Relaxed surfaces of SiO2 (P41212)

Miller indices refer to the conventional cell with roughly a = 5.0 Å, c = 6.9 Å. A slab's termination, or an adsorbate's site, needn't be the most stable one. Unless it was free, the lattice is the bulk crystal's, which may come from another functional.

A (112) slab (40 O and 20 Si atoms), relaxed in r2SCAN with the first 22 atoms held:
60
Lattice="7.0474 0 0 0 9.8788 0 0 0 26.1419" pbc="T T F"
Si 3.524 0.819 10.858
O 3.065 2.344 11.117
O 2.302 9.695 11.174
O 1.222 4.101 11.817
O 0.458 7.953 11.799
O 4.746 0.485 11.856
O 3.982 6.513 11.874
O 5.826 4.771 12.498
O 6.589 2.243 12.555
Si 0 3.768 12.814
Si 5.652 1.037 13.071
Si 4.919 5.976 13.071
Si 0 8.184 13.328
O 5.826 7.181 13.644
O 6.589 9.709 13.586
O 4.746 1.588 14.286
O 0.458 3.999 14.343
O 3.982 5.439 14.268
O 1.222 7.85 14.325
O 2.302 2.257 14.968
O 3.065 9.608 15.025
Si 3.524 1.254 15.284
O 4.195 5.135 7.228
O 6.066 1.938 7.625
O 6.572 6.582 7.663
Si 5.452 5.395 8.028
O 5.511 9.147 8.028
Si 5.437 0.784 8.642
Si 6.179 7.809 8.625
Si 6.792 2.752 8.911
O 6.154 4.243 8.957
O 3.942 0.729 9.289
O 1.3 3.031 9.296
O 5.016 6.722 9.435
O 0.344 8.499 9.426
O 6.342 1.468 9.875
O 2.485 7.359 10.002
O 3.143 4.791 10.115
Si 3.639 6.308 10.325
Si 2.16 3.572 10.574
Si 1.442 8.421 10.616
Si 1.442 3.531 15.526
Si 2.16 8.38 15.568
Si 3.639 5.644 15.817
O 3.143 7.161 16.027
O 2.485 4.593 16.14
O 6.342 0.605 16.267
O 0.344 3.453 16.716
O 5.016 5.23 16.707
O 1.3 8.921 16.846
O 3.942 1.344 16.853
O 6.154 7.709 17.185
Si 6.792 9.2 17.23
Si 5.437 1.289 17.5
Si 6.179 4.143 17.517
O 5.511 2.805 18.114
Si 5.452 6.556 18.114
O 6.066 0.135 18.517
O 6.572 5.37 18.479
O 4.195 6.817 18.914

A (001) slab (16 O and 8 Si atoms), relaxed in r2SCAN:
24
Lattice="4.9833 0 0 0 4.9833 0 0 0 26.7901" pbc="T T F"
O 3.63 4.238 6.964
Si 3.998 0.54 7.668
O 0.484 1.147 7.856
O 3.014 1.444 8.556
Si 1.483 1.569 9.054
O 1.234 3.08 9.541
O 1.239 0.592 10.323
Si 0.981 4.056 10.797
O 4.43 3.926 11.285
O 1.941 3.697 12.043
Si 3.472 3.559 12.53
O 3.735 2.04 13.001
O 3.74 4.532 13.789
Si 4.003 1.067 14.26
O 0.551 1.206 14.747
O 3.045 1.434 15.505
Si 1.511 1.564 15.993
O 1.252 3.084 16.467
O 1.258 0.589 17.249
Si 1.009 4.06 17.736
O 4.461 3.935 18.234
O 2.007 3.638 18.934
Si 3.477 3.032 19.123
O 3.845 1.746 19.826

A (111) slab (32 O and 16 Si atoms), relaxed in r2SCAN with the first 18 atoms held:
48
Lattice="7.0474 0 0 3.5237 7.7679 0 0 0 25.9825" pbc="T T F"
Si 7.047 7.023 10.619
O 4.746 3.606 10.753
O 6.589 5.495 10.858
O 7.506 1.302 11.466
Si 5.652 4.515 11.73
O 7.506 7.728 11.995
O 6.589 3.535 12.603
O 4.746 5.424 12.707
Si 7.047 2.007 12.842
O 9.349 6.275 13.141
Si 8.443 7.6 13.301
O 5.826 1.157 13.46
Si 3.524 5.424 13.759
O 1.222 2.008 13.894
O 3.065 3.897 13.998
O 7.506 7.471 14.606
Si 2.128 2.917 14.871
O 3.982 6.13 15.135
O 4.886 4.04 5.771
Si 4.919 3.095 6.937
O 5.64 1.619 6.954
O 9.806 6.851 7.608
Si 6.36 0.605 7.919
O 7.911 4.791 7.995
O 4.113 3.085 8.311
Si 8.88 5.803 8.608
O 7.367 1.31 8.891
O 8.268 7.085 9.538
O 3.021 5.187 9.587
Si 3.512 3.671 9.702
O 2.273 0.063 10.007
Si 1.379 1.375 10.151
O 2.3 2.686 10.151
O 3.143 1.967 15.709
O 8.242 3.807 15.903
Si 3.527 0.422 15.965
Si 4.835 6.15 16.522
O 5.744 7.487 16.591
O 5.891 4.916 16.718
O 4.876 0.196 16.846
Si 7.36 4.333 17.186
O 3.606 6.264 17.574
Si 9.195 6.924 17.843
O 8.182 5.588 17.937
O 7.029 2.95 18.066
Si 5.795 1.997 18.602
O 6.117 0.405 18.886
O 4.439 2.609 18.892
